Relaxed structures from a DFT study of interstitial Te inside the layer in free-standing monolayer GaTe

They can include metastable forms and reference structures, such as a clean host or a free molecule. Learned potentials proposed many of the starting structures, and made any amorphous part.

A slab (Ga72Te73, charge -2), relaxed in r2SCAN+rVV10:
145
Lattice="24.3866 0 0 -12.1933 21.1194 0 0 0 21" pbc="T T F"
Te -9.866 19.773 7.461
Te -0.053 2.485 7.735
Te 10.011 19.919 7.732
Te -6.066 12.882 7.947
Te -1.997 19.928 7.947
Te 8.106 2.336 7.965
Te 12.177 2.346 7.981
Te 16.244 2.351 7.995
Te 6.07 5.835 7.989
Te 10.142 5.868 7.983
Te 14.209 5.874 7.982
Te 18.276 5.873 7.994
Te -4.054 9.367 7.978
Te 0.011 9.353 8.004
Te 4.066 9.365 7.997
Te 8.123 9.388 8.004
Te 12.181 9.4 7.983
Te 16.247 9.398 7.98
Te -2.005 12.88 7.985
Te 2.056 12.891 7.99
Te 6.114 12.914 7.998
Te 10.173 12.942 7.99
Te 14.221 12.929 7.965
Te -8.079 16.389 8.01
Te -4.021 16.399 7.973
Te 0.035 16.413 7.985
Te 4.098 16.43 8.005
Te -6.042 19.919 8.012
Te 2.053 19.944 7.979
Te 4.008 2.256 8.125
Te 20.308 2.353 8.123
Te -2.048 5.828 8.05
Te 2.018 5.814 8.069
Te 8.166 16.462 8.072
Te 12.242 16.517 8.127
Te 6.122 19.977 8.055
Ga -12.049 21.032 8.388
Ga 10.127 3.51 9.229
Ga 14.208 3.522 9.239
Ga 8.098 7.023 9.243
Ga 12.174 7.049 9.233
Ga 16.245 7.051 9.238
Ga -2.022 10.533 9.244
Ga -6.081 10.555 9.222
Ga 10.158 10.592 9.243
Ga 14.216 10.591 9.229
Ga -8.096 14.047 9.229
Ga -4.046 14.057 9.228
Ga 0.022 14.065 9.238
Ga -2.005 17.591 9.228
Ga 2.059 17.601 9.245
Ga -4.021 21.104 9.23
Ga 0.01 21.105 9.223
Ga 16.263 0.003 9.265
Ga 1.91 3.412 9.3
Ga 6.071 3.482 9.265
Ga 18.247 3.543 9.288
Ga -0.025 7.009 9.289
Ga 4.054 7.015 9.272
Ga 20.32 7.031 9.263
Ga 2.037 10.542 9.252
Ga 6.086 10.564 9.252
Ga 4.08 14.081 9.252
Ga 8.143 14.098 9.273
Ga 12.21 14.117 9.265
Ga -6.049 17.57 9.254
Ga 6.109 17.633 9.29
Ga -10.055 17.761 9.284
Ga 10.193 17.758 9.301
Ga -8.219 20.944 9.284
Ga 20.441 0.01 9.371
Ga 22.403 3.416 9.366
Te -11.4 20.65 10.779
Ga 22.994 0.799 11.337
Ga -6.087 10.566 11.647
Ga -8.08 14.047 11.646
Ga -4.014 21.09 11.647
Ga -0.004 21.105 11.647
Ga 16.213 0 11.687
Ga 1.835 3.381 11.742
Ga 6.047 3.473 11.684
Ga 10.117 3.51 11.656
Ga 14.192 3.526 11.665
Ga 18.221 3.557 11.707
Ga -0.023 7.023 11.716
Ga 4.04 7.013 11.693
Ga 8.093 7.022 11.671
Ga 12.168 7.052 11.658
Ga 16.234 7.062 11.664
Ga 20.299 7.074 11.685
Ga -2.025 10.54 11.672
Ga 2.037 10.549 11.678
Ga 6.084 10.565 11.679
Ga 10.156 10.596 11.672
Ga 14.21 10.6 11.656
Ga -4.047 14.06 11.656
Ga 0.019 14.066 11.664
Ga 4.073 14.077 11.678
Ga 8.138 14.111 11.695
Ga 12.206 14.142 11.684
Ga -6.055 17.574 11.682
Ga -2.008 17.591 11.656
Ga 2.051 17.599 11.674
Ga 6.096 17.622 11.717
Ga 10.181 17.838 11.744
Ga -2.015 3.556 11.807
Ga -10.027 17.787 11.768
Ga -8.229 20.907 11.767
Ga 8.097 21.079 11.812
Te 3.999 2.257 12.843
Te 12.236 16.524 12.843
Te 8.113 2.321 12.922
Te 12.159 2.342 12.9
Te 16.196 2.357 12.949
Te 20.235 2.394 12.947
Te 2.02 5.819 12.916
Te 6.079 5.835 12.942
Te 10.144 5.863 12.911
Te 14.197 5.881 12.914
Te 18.248 5.912 12.947
Te -4.083 9.414 12.931
Te 0.01 9.391 12.942
Te 4.065 9.375 12.939
Te 8.127 9.385 12.912
Te 12.186 9.4 12.911
Te 16.243 9.415 12.9
Te -6.065 12.876 12.924
Te -2.012 12.892 12.913
Te 2.045 12.896 12.929
Te 6.104 12.908 12.939
Te 10.177 12.933 12.944
Te 14.238 12.93 12.922
Te -8.05 16.331 12.91
Te -4.012 16.394 12.918
Te 0.021 16.412 12.914
Te 4.063 16.41 12.944
Te 8.162 16.458 12.917
Te -5.979 19.922 12.909
Te -1.993 19.931 12.924
Te 1.996 19.945 12.933
Te -2.096 5.979 12.999
Te 5.961 19.939 13.002
Te -0.107 2.492 13.264
Te 9.977 19.964 13.266
Te -9.704 19.679 13.539

A slab (Ga72Te73), relaxed in r2SCAN+rVV10:
145
Lattice="24.3866 0 0 -12.1933 21.1194 0 0 0 21" pbc="T T F"
Te 10.168 19.95 6.849
Te -0.001 2.355 9.128
Te 20.323 2.356 9.127
Te 8.122 16.425 9.129
Te 12.2 16.424 9.128
Te -10.157 19.947 9.127
Te 6.092 19.946 9.128
Te 4.061 2.345 9.177
Te 8.129 2.349 9.166
Te 12.194 2.349 9.166
Te 16.262 2.346 9.178
Te -2.032 5.86 9.177
Te 2.035 5.867 9.168
Te 6.097 5.867 9.166
Te 10.162 5.868 9.168
Te 14.226 5.867 9.167
Te 18.288 5.867 9.169
Te -4.064 9.387 9.165
Te 0 9.387 9.165
Te 4.065 9.388 9.166
Te 8.13 9.388 9.165
Te 12.193 9.388 9.166
Te 16.259 9.387 9.166
Te -6.097 12.909 9.165
Te -2.032 12.907 9.166
Te 2.033 12.909 9.165
Te 6.098 12.906 9.166
Te 10.162 12.911 9.174
Te 14.226 12.905 9.167
Te -8.137 16.433 9.175
Te -4.065 16.428 9.165
Te 0.001 16.428 9.165
Te 4.072 16.433 9.175
Te -6.094 19.949 9.168
Te -2.032 19.948 9.166
Te 2.031 19.949 9.168
Te 10.161 19.951 9.492
Ga 8.131 0.003 10.425
Ga 12.192 0.003 10.426
Ga 2.019 3.518 10.424
Ga 6.097 3.521 10.427
Ga 10.161 3.521 10.426
Ga 14.225 3.522 10.427
Ga 18.304 3.519 10.425
Ga 22.355 3.503 10.423
Ga -4.067 7.041 10.426
Ga 0.003 7.041 10.426
Ga 4.066 7.041 10.426
Ga 8.129 7.041 10.426
Ga 12.194 7.041 10.426
Ga 16.257 7.042 10.426
Ga -6.096 10.562 10.424
Ga -2.032 10.56 10.424
Ga 2.032 10.562 10.424
Ga 6.097 10.56 10.425
Ga 10.162 10.56 10.425
Ga 14.226 10.559 10.425
Ga -8.13 14.081 10.424
Ga -4.064 14.081 10.424
Ga 0.001 14.081 10.424
Ga 4.067 14.08 10.425
Ga 8.124 14.092 10.422
Ga 12.199 14.09 10.422
Ga -6.095 17.603 10.424
Ga -2.032 17.601 10.424
Ga 2.031 17.603 10.425
Ga 6.112 17.614 10.423
Ga 14.21 17.614 10.421
Ga -8.137 21.109 10.422
Ga 4.072 21.11 10.424
Ga 0.139 0.084 10.472
Ga 20.181 0.086 10.472
Ga 10.162 17.441 10.467
Ga -8.129 14.079 12.849
Ga 4.065 14.079 12.85
Ga -6.093 17.603 12.85
Ga 0.054 0.034 12.895
Ga 8.132 0.004 12.851
Ga 12.191 0.003 12.851
Ga 20.269 0.034 12.895
Ga 2.028 3.525 12.853
Ga 6.1 3.523 12.852
Ga 10.161 3.522 12.852
Ga 14.222 3.523 12.852
Ga 18.296 3.526 12.855
Ga 22.354 3.511 12.855
Ga -4.067 7.044 12.851
Ga 0.004 7.044 12.851
Ga 4.068 7.043 12.851
Ga 8.129 7.042 12.852
Ga 12.194 7.042 12.852
Ga 16.255 7.043 12.852
Ga -6.096 10.562 12.851
Ga -2.032 10.561 12.85
Ga 2.033 10.562 12.851
Ga 6.097 10.559 12.85
Ga 10.162 10.558 12.851
Ga 14.225 10.559 12.851
Ga -4.064 14.081 12.85
Ga 0.001 14.081 12.85
Ga 8.124 14.085 12.851
Ga 12.199 14.086 12.851
Ga 10.161 17.549 12.889
Ga -2.032 17.601 12.851
Ga 2.03 17.602 12.85
Ga 6.107 17.61 12.854
Ga 14.215 17.61 12.853
Ga -8.128 21.115 12.851
Ga 4.064 21.114 12.854
Te 10.161 19.951 14.048
Te 4.064 2.347 14.104
Te 8.13 2.349 14.113
Te 12.193 2.349 14.113
Te 16.259 2.348 14.104
Te -2.032 5.866 14.101
Te 2.036 5.872 14.112
Te 6.098 5.869 14.113
Te 10.161 5.869 14.111
Te 14.225 5.869 14.113
Te 18.287 5.872 14.112
Te -4.064 9.389 14.111
Te 0 9.389 14.111
Te 4.065 9.389 14.111
Te 8.129 9.388 14.112
Te 12.194 9.388 14.112
Te 16.258 9.389 14.111
Te -6.096 12.909 14.11
Te -2.032 12.908 14.109
Te 2.033 12.909 14.11
Te 6.097 12.906 14.11
Te 10.162 12.91 14.102
Te 14.227 12.906 14.11
Te -8.132 16.431 14.099
Te -4.064 16.427 14.111
Te 0 16.427 14.111
Te 4.068 16.43 14.1
Te 8.112 16.418 14.144
Te 12.21 16.418 14.144
Te -6.092 19.948 14.11
Te -2.032 19.947 14.111
Te 2.028 19.948 14.111
Te 0.002 2.373 14.15
Te 20.321 2.373 14.151
Te -10.139 19.939 14.15
Te 6.076 19.939 14.151

A slab (Ga72Te73), relaxed in HSE06:
145
Lattice="24.5458 0 0 -12.2729 21.2573 0 0 0 21" pbc="T T F"
Te 10.237 20.084 6.819
Te 0.002 2.372 9.162
Te 4.09 2.361 9.204
Te 8.182 2.363 9.199
Te 12.273 2.363 9.199
Te 16.366 2.361 9.204
Te 20.453 2.373 9.162
Te -2.045 5.899 9.203
Te 2.049 5.906 9.198
Te 6.137 5.905 9.199
Te 10.228 5.905 9.2
Te 14.318 5.905 9.199
Te 18.407 5.907 9.199
Te -4.09 9.448 9.197
Te 0 9.448 9.197
Te 4.092 9.448 9.198
Te 8.183 9.448 9.199
Te 12.273 9.448 9.199
Te 16.364 9.448 9.198
Te -6.136 12.992 9.197
Te -2.045 12.991 9.197
Te 2.046 12.992 9.197
Te 6.137 12.988 9.199
Te 10.228 12.993 9.205
Te 14.319 12.988 9.199
Te -8.187 16.537 9.204
Te -4.091 16.533 9.197
Te 0.001 16.533 9.197
Te 4.097 16.537 9.204
Te 8.175 16.528 9.163
Te 12.28 16.527 9.162
Te -10.219 20.074 9.162
Te -6.133 20.078 9.198
Te -2.045 20.077 9.198
Te 2.043 20.078 9.199
Te 6.127 20.073 9.163
Te 10.228 20.077 9.466
Ga 2.038 3.543 10.446
Ga 18.418 3.544 10.447
Ga 22.501 3.529 10.444
Ga -4.092 7.086 10.449
Ga 0.002 7.086 10.449
Ga -6.136 10.629 10.449
Ga -2.045 10.629 10.449
Ga 2.046 10.629 10.449
Ga -8.182 14.171 10.449
Ga -4.09 14.172 10.449
Ga 0.001 14.172 10.449
Ga 4.093 14.17 10.45
Ga 8.178 14.18 10.446
Ga 12.278 14.179 10.447
Ga -6.136 17.716 10.449
Ga -2.045 17.715 10.449
Ga 2.045 17.716 10.45
Ga 6.149 17.722 10.445
Ga 14.305 17.722 10.444
Ga -8.187 21.249 10.445
Ga 4.095 21.25 10.447
Ga 8.184 0.001 10.451
Ga 12.272 0.001 10.451
Ga 0.123 0.073 10.482
Ga 20.328 0.075 10.482
Ga 6.136 3.543 10.451
Ga 10.227 3.543 10.451
Ga 14.318 3.543 10.452
Ga 4.093 7.087 10.451
Ga 8.182 7.086 10.451
Ga 12.273 7.086 10.451
Ga 16.362 7.087 10.451
Ga 6.137 10.627 10.451
Ga 10.228 10.629 10.452
Ga 14.319 10.626 10.451
Ga 10.229 17.569 10.483
Ga 0.041 0.023 12.933
Ga 8.185 0.001 12.903
Ga 12.271 0.001 12.903
Ga 20.416 0.023 12.933
Ga 2.044 3.546 12.901
Ga 6.138 3.544 12.903
Ga 10.228 3.543 12.904
Ga 14.317 3.544 12.903
Ga 18.412 3.546 12.902
Ga 22.501 3.535 12.901
Ga -4.092 7.087 12.901
Ga 0.003 7.087 12.901
Ga 4.093 7.087 12.903
Ga 8.182 7.086 12.904
Ga 12.273 7.086 12.904
Ga 16.362 7.087 12.903
Ga -6.136 10.629 12.902
Ga -2.045 10.629 12.902
Ga 2.046 10.629 12.902
Ga 6.137 10.626 12.903
Ga 10.228 10.627 12.903
Ga 14.319 10.626 12.903
Ga -8.182 14.17 12.901
Ga -4.09 14.172 12.902
Ga 0 14.172 12.902
Ga 4.092 14.169 12.901
Ga 8.179 14.172 12.901
Ga 12.278 14.172 12.902
Ga -6.134 17.716 12.901
Ga -2.045 17.715 12.902
Ga 2.044 17.716 12.901
Ga 6.144 17.719 12.902
Ga 10.227 17.669 12.934
Ga 14.312 17.719 12.901
Ga -8.18 21.254 12.9
Ga 4.09 21.254 12.902
Te 4.09 2.361 14.15
Te 16.365 2.361 14.15
Te -2.045 5.901 14.146
Te 10.228 12.992 14.15
Te -8.185 16.536 14.146
Te 4.094 16.535 14.147
Te 10.228 20.076 14.103
Te 0.002 2.38 14.18
Te 8.182 2.362 14.157
Te 12.273 2.362 14.157
Te 20.454 2.38 14.18
Te 2.048 5.907 14.155
Te 6.137 5.905 14.157
Te 10.228 5.905 14.156
Te 14.319 5.905 14.157
Te 18.408 5.907 14.155
Te -4.09 9.448 14.154
Te 0 9.448 14.154
Te 4.091 9.448 14.156
Te 8.182 9.448 14.157
Te 12.273 9.448 14.157
Te 16.365 9.448 14.156
Te -6.136 12.991 14.154
Te -2.045 12.991 14.154
Te 2.046 12.991 14.155
Te 6.136 12.988 14.155
Te 14.32 12.988 14.155
Te -4.091 16.533 14.154
Te 0 16.533 14.155
Te 8.168 16.523 14.18
Te 12.288 16.523 14.18
Te -10.211 20.069 14.181
Te -6.133 20.077 14.154
Te -2.045 20.076 14.156
Te 2.043 20.077 14.155
Te 6.121 20.069 14.181

A slab (Ga72Te73, charge +2), relaxed in HSE06:
145
Lattice="24.5458 0 0 -12.2729 21.2573 0 0 0 21" pbc="T T F"
Te 12.078 16.388 7.512
Te -10.199 20.317 7.516
Te -8.031 16.446 7.751
Te 20.456 2.345 8.004
Te 8.198 2.361 8.01
Te 12.281 2.361 8.012
Te 16.367 2.36 8.013
Te -2.058 5.918 8.04
Te 2.053 5.938 8.049
Te 6.144 5.908 8.017
Te 10.236 5.9 8.01
Te 14.323 5.898 8.012
Te 18.407 5.899 8.017
Te 8.183 9.44 8.015
Te 12.282 9.434 8.009
Te 16.363 9.444 8.005
Te -4.098 9.458 8.006
Te -0.009 9.466 8.017
Te 4.084 9.452 7.996
Te -6.148 12.993 8.041
Te -2.054 12.996 8.004
Te 2.025 12.989 8.016
Te 6.11 12.966 8.048
Te -4.099 16.542 8.042
Te -0.013 16.534 8.006
Te 4.072 16.536 8.04
Te -2.042 20.078 8.005
Te 2.05 20.081 8.017
Te 6.151 20.084 8.005
Te 4.092 2.332 8.131
Te -0.005 2.373 8.082
Te 10.255 13.005 8.133
Te 14.313 12.999 8.07
Te 8.168 16.532 8.087
Te 10.298 20.037 8.14
Te -6.145 20.077 8.069
Ga 14.292 17.728 8.163
Ga 12.318 14.322 9.247
Ga 10.356 17.603 9.245
Ga -8.288 21.145 9.247
Ga -12.111 21.203 9.249
Ga 8.21 0.011 9.275
Ga 12.275 0.005 9.272
Ga 16.369 0.005 9.272
Ga 20.457 -0.001 9.28
Ga 10.247 3.543 9.272
Ga 14.323 3.54 9.273
Ga 18.408 3.535 9.271
Ga 2.038 3.58 9.261
Ga 6.18 3.553 9.27
Ga 22.466 3.552 9.268
Ga -0.015 7.115 9.27
Ga 4.118 7.11 9.272
Ga 8.202 7.075 9.273
Ga 12.283 7.069 9.272
Ga 16.36 7.081 9.272
Ga 20.43 7.106 9.273
Ga -2.062 10.643 9.272
Ga 2.044 10.63 9.273
Ga 6.129 10.592 9.272
Ga 10.241 10.584 9.27
Ga 14.323 10.599 9.275
Ga 18.401 10.615 9.275
Ga -8.186 14.21 9.265
Ga -4.086 14.168 9.276
Ga -0.02 14.179 9.272
Ga 4.057 14.169 9.27
Ga 8.145 14.156 9.26
Ga -6.172 17.699 9.265
Ga -2.038 17.728 9.275
Ga 2.014 17.726 9.273
Ga 6.108 17.741 9.268
Te 13.389 18.243 10.5
Ga 8.21 0.011 11.724
Ga 12.275 0.005 11.727
Ga 16.369 0.005 11.728
Ga 20.458 -0.001 11.72
Ga 10.247 3.543 11.727
Ga 14.323 3.54 11.726
Ga 18.408 3.535 11.727
Ga 2.038 3.58 11.739
Ga 6.18 3.553 11.729
Ga 22.466 3.552 11.732
Ga -0.015 7.115 11.73
Ga 4.118 7.11 11.727
Ga 8.202 7.075 11.726
Ga 12.283 7.069 11.727
Ga 16.36 7.081 11.727
Ga 20.43 7.107 11.726
Ga -2.062 10.643 11.727
Ga 2.044 10.63 11.726
Ga 6.129 10.592 11.726
Ga 10.241 10.584 11.729
Ga 14.323 10.599 11.724
Ga 18.401 10.615 11.725
Ga -8.186 14.21 11.735
Ga -4.086 14.168 11.723
Ga -0.02 14.179 11.727
Ga 4.057 14.169 11.729
Ga 8.145 14.157 11.739
Ga -6.172 17.699 11.735
Ga -2.038 17.728 11.725
Ga 2.015 17.726 11.726
Ga 6.109 17.741 11.732
Ga 12.318 14.322 11.753
Ga 10.358 17.603 11.752
Ga -8.288 21.145 11.752
Ga -12.111 21.204 11.751
Ga 14.291 17.728 12.838
Te 4.092 2.332 12.869
Te -0.005 2.374 12.918
Te 10.254 13.004 12.866
Te 14.313 12.998 12.93
Te 8.169 16.532 12.912
Te 10.298 20.037 12.859
Te -6.145 20.077 12.93
Te 20.456 2.345 12.995
Te 8.198 2.361 12.989
Te 12.281 2.361 12.987
Te 16.367 2.36 12.986
Te -2.058 5.918 12.959
Te 2.053 5.938 12.95
Te 6.144 5.908 12.983
Te 10.237 5.9 12.989
Te 14.323 5.898 12.987
Te 18.407 5.899 12.981
Te 8.183 9.44 12.984
Te 12.281 9.434 12.99
Te 16.363 9.444 12.994
Te -4.098 9.459 12.993
Te -0.009 9.467 12.982
Te 4.084 9.452 13.003
Te -6.148 12.993 12.958
Te -2.054 12.996 12.995
Te 2.025 12.989 12.983
Te 6.11 12.966 12.951
Te -4.099 16.542 12.957
Te -0.013 16.534 12.993
Te 4.073 16.536 12.959
Te -2.042 20.078 12.994
Te 2.05 20.081 12.982
Te 6.151 20.084 12.995
Te -8.031 16.447 13.248
Te 12.077 16.388 13.488
Te -10.199 20.317 13.484

A slab (Ga72Te73, charge +2), relaxed in HSE06:
145
Lattice="24.5458 0 0 -12.2729 21.2573 0 0 0 21" pbc="T T F"
Te 0.389 2.18 7.462
Te -2.043 6.195 7.797
Te 4.199 2.354 7.996
Te 8.234 2.361 8.039
Te 2.073 5.944 7.999
Te 6.172 5.917 8.015
Te 4.109 9.475 8.029
Te -8.165 16.509 8.038
Te 12.266 16.524 8.035
Te -10.175 20.016 7.973
Te -6.092 20.057 8.014
Te 12.307 2.362 8.098
Te 10.247 5.908 8.073
Te 14.328 5.903 8.115
Te -4.097 9.431 8.116
Te 12.277 9.445 8.077
Te 16.356 9.441 8.091
Te 0.025 9.505 8.061
Te 8.195 9.457 8.056
Te -6.129 12.978 8.063
Te -2.045 12.997 8.06
Te 2.052 13.012 8.057
Te 6.138 13.001 8.068
Te 10.225 12.989 8.062
Te 14.317 12.985 8.065
Te -4.077 16.525 8.059
Te 0.008 16.539 8.08
Te 4.082 16.531 8.087
Te 8.168 16.532 8.069
Te -2.02 20.076 8.071
Te 2.057 20.09 8.121
Te 6.09 20.053 8.127
Te 10.171 20.095 8.12
Te 16.424 2.366 8.213
Ga -1.508 3.738 8.216
Te 18.387 5.881 8.192
Te 20.462 2.394 8.384
Ga 2.112 3.524 9.129
Ga 0.069 0.003 9.165
Ga -8.139 21.229 9.239
Ga 8.201 0.001 9.303
Ga 6.212 3.566 9.283
Ga 10.248 3.551 9.332
Ga 0.051 7.143 9.26
Ga 4.15 7.118 9.268
Ga 8.199 7.1 9.31
Ga 6.155 10.637 9.313
Ga 10.23 10.632 9.327
Ga 14.303 10.637 9.34
Ga 18.379 10.644 9.348
Ga -2.038 10.658 9.328
Ga 2.091 10.666 9.313
Ga -4.091 14.172 9.325
Ga 0.004 14.175 9.327
Ga 4.093 14.167 9.335
Ga 8.186 14.162 9.328
Ga 12.268 14.163 9.314
Ga 16.366 14.16 9.316
Ga -6.126 17.706 9.298
Ga -2.043 17.714 9.329
Ga 10.231 17.668 9.317
Ga 14.331 17.67 9.284
Ga 12.269 0.003 9.361
Ga 14.301 3.56 9.392
Ga 12.266 7.098 9.35
Ga 16.316 7.125 9.397
Ga 20.428 7.089 9.386
Ga 2.043 17.71 9.357
Ga 6.123 17.663 9.36
Ga 4.069 21.235 9.431
Ga 8.102 21.089 9.473
Ga 18.305 3.632 9.59
Te 22.437 2.511 10.418
Ga 2.015 3.558 11.61
Ga 6.147 3.563 11.731
Ga 0.007 7.093 11.727
Ga 4.129 7.111 11.719
Ga 14.317 17.692 11.737
Ga -12.241 21.235 11.653
Ga -8.166 21.241 11.688
Ga 8.177 0.004 11.757
Ga 12.249 0 11.814
Ga 10.202 3.55 11.786
Ga 14.258 3.557 11.845
Ga 8.181 7.096 11.765
Ga 12.251 7.101 11.805
Ga 2.073 10.643 11.762
Ga 6.145 10.63 11.768
Ga 10.222 10.633 11.78
Ga 14.296 10.643 11.794
Ga -2.048 10.657 11.776
Ga 18.369 10.661 11.798
Ga -4.098 14.177 11.778
Ga -0.003 14.17 11.782
Ga 4.085 14.155 11.789
Ga 8.183 14.16 11.783
Ga 12.266 14.169 11.769
Ga 16.356 14.177 11.77
Ga -6.14 17.717 11.751
Ga -2.054 17.715 11.782
Ga 2.032 17.701 11.81
Ga 6.118 17.667 11.815
Ga 10.223 17.671 11.768
Ga 16.309 7.121 11.851
Ga 20.414 7.112 11.853
Ga 4.054 21.232 11.883
Ga 8.118 21.237 11.955
Ga 18.335 3.554 12.053
Ga 22.249 3.609 12.807
Te 4.031 2.371 12.894
Te 2.049 5.879 12.907
Te -10.222 20.087 12.949
Te 8.146 2.361 13.022
Te 6.124 5.906 13.007
Te 10.204 5.909 13.043
Te 0.006 9.436 12.99
Te 4.093 9.437 13.019
Te 8.177 9.448 13.031
Te -4.107 9.488 13.034
Te -6.147 13.013 13.045
Te -2.051 12.996 13.043
Te 2.036 12.979 13.044
Te 6.136 12.983 13.037
Te 10.228 12.993 13.037
Te 14.311 13.008 13.034
Te -8.188 16.547 13.011
Te -4.107 16.539 13.027
Te -0.018 16.523 13.048
Te 12.28 16.537 13.023
Te -6.155 20.088 12.997
Te -2.076 20.074 13.043
Te 10.288 20.084 12.974
Te 0.046 2.337 13.054
Te 12.221 2.361 13.075
Te 14.283 5.918 13.095
Te 18.38 5.973 13.15
Te 12.259 9.461 13.054
Te 16.342 9.483 13.079
Te 4.073 16.506 13.065
Te 8.188 16.525 13.053
Te 6.085 20.007 13.137
Te 2.002 20.054 13.093
Te 16.258 2.342 13.155
Te -2.049 6.127 13.251
Te 20.168 2.217 13.538

A slab (Ga72Te73, charge +1, net moment 1 μB), relaxed in HSE06:
145
Lattice="24.5458 0 0 -12.2729 21.2573 0 0 0 21" pbc="T T F"
Te -10.007 19.984 7.581
Te 10.005 19.985 7.572
Te -0.001 2.55 7.766
Te 8.188 2.372 8.005
Te 12.271 2.369 8.022
Te 16.354 2.372 8.005
Te -2.055 5.902 8.045
Te 2.05 5.902 8.046
Te 6.141 5.912 8.008
Te 10.228 5.915 8.016
Te 14.312 5.915 8.016
Te 18.4 5.911 8.008
Te -4.092 9.449 8.011
Te -0.002 9.448 8.008
Te 4.087 9.449 8.013
Te 8.182 9.459 8.022
Te 12.27 9.46 8.017
Te 16.358 9.459 8.02
Te -6.134 12.99 8.016
Te -2.046 12.989 8.018
Te 2.041 12.989 8.019
Te 6.128 12.991 8.017
Te 10.226 13.006 8.004
Te 14.313 13.008 8.005
Te -8.158 16.522 8.022
Te -4.076 16.532 8.006
Te -0.003 16.536 8.016
Te 4.071 16.533 8.008
Te 8.156 16.524 8.033
Te -2.046 20.08 8.013
Te 2.042 20.08 8.014
Te 4.096 2.356 8.063
Te 20.447 2.354 8.065
Te 12.271 16.601 8.138
Te -6.143 20.084 8.072
Te 6.138 20.086 8.078
Ga 12.272 21.244 8.159
Ga 10.165 17.817 9.249
Ga 8.203 0.022 9.274
Ga 12.271 0.006 9.272
Ga 16.336 0.024 9.277
Ga -2.034 3.526 9.264
Ga 2.033 3.526 9.265
Ga 6.168 3.564 9.275
Ga 10.229 3.556 9.272
Ga 14.313 3.556 9.272
Ga 18.374 3.562 9.275
Ga -0.003 7.102 9.274
Ga 4.111 7.098 9.274
Ga 8.187 7.095 9.271
Ga 12.27 7.098 9.272
Ga 16.354 7.095 9.27
Ga 20.43 7.098 9.273
Ga -6.136 10.629 9.27
Ga -2.047 10.627 9.27
Ga 2.042 10.627 9.271
Ga 6.13 10.63 9.273
Ga 10.23 10.644 9.271
Ga 14.311 10.644 9.269
Ga -4.088 14.173 9.27
Ga -0.003 14.174 9.271
Ga 4.083 14.174 9.272
Ga 8.176 14.154 9.274
Ga 12.268 14.163 9.276
Ga 16.365 14.158 9.271
Ga -6.11 17.694 9.272
Ga -2.042 17.719 9.272
Ga 2.036 17.719 9.273
Ga 6.103 17.694 9.277
Ga -10.164 17.809 9.25
Ga -8.261 21.223 9.251
Ga 8.262 21.218 9.251
Te 12.269 20.201 10.501
Ga 8.204 0.022 11.722
Ga 12.27 0.006 11.727
Ga 16.336 0.024 11.724
Ga -2.033 3.526 11.733
Ga 2.033 3.526 11.733
Ga 6.168 3.564 11.723
Ga 10.229 3.556 11.726
Ga 14.313 3.556 11.726
Ga 18.374 3.563 11.722
Ga -0.002 7.102 11.721
Ga 4.111 7.098 11.723
Ga 8.187 7.095 11.726
Ga 12.27 7.099 11.724
Ga 16.354 7.095 11.725
Ga 20.43 7.098 11.721
Ga -6.136 10.629 11.723
Ga -2.048 10.627 11.723
Ga 2.042 10.627 11.725
Ga 6.13 10.63 11.726
Ga 10.23 10.644 11.726
Ga 14.312 10.644 11.725
Ga -4.089 14.173 11.724
Ga -0.003 14.174 11.724
Ga 4.083 14.173 11.727
Ga 8.176 14.154 11.726
Ga 12.268 14.164 11.72
Ga 16.365 14.158 11.723
Ga -6.11 17.693 11.722
Ga -2.042 17.719 11.725
Ga 2.036 17.719 11.726
Ga 6.103 17.695 11.725
Ga -10.165 17.81 11.747
Ga -8.262 21.223 11.747
Ga 10.164 17.817 11.752
Ga 8.262 21.217 11.75
Ga 12.275 21.245 12.842
Te 4.096 2.357 12.935
Te 20.447 2.354 12.931
Te -2.056 5.903 12.95
Te 12.271 16.6 12.861
Te -6.142 20.084 12.923
Te 6.138 20.086 12.925
Te 8.187 2.372 12.992
Te 12.271 2.369 12.977
Te 16.354 2.373 12.994
Te 2.05 5.902 12.951
Te 6.141 5.912 12.989
Te 10.229 5.915 12.981
Te 14.313 5.916 12.98
Te 18.4 5.912 12.988
Te -4.092 9.449 12.983
Te -0.003 9.448 12.986
Te 4.086 9.449 12.985
Te 8.182 9.459 12.975
Te 12.271 9.46 12.979
Te 16.358 9.459 12.974
Te -6.134 12.99 12.978
Te -2.047 12.988 12.976
Te 2.04 12.988 12.977
Te 6.127 12.99 12.982
Te 10.227 13.006 12.993
Te 14.314 13.008 12.989
Te -8.158 16.522 12.971
Te -4.076 16.531 12.989
Te -0.004 16.535 12.981
Te 4.07 16.532 12.992
Te 8.156 16.523 12.968
Te -2.046 20.079 12.984
Te 2.041 20.08 12.986
Te -0.001 2.551 13.233
Te -10.006 19.983 13.419
Te 10.007 19.985 13.428
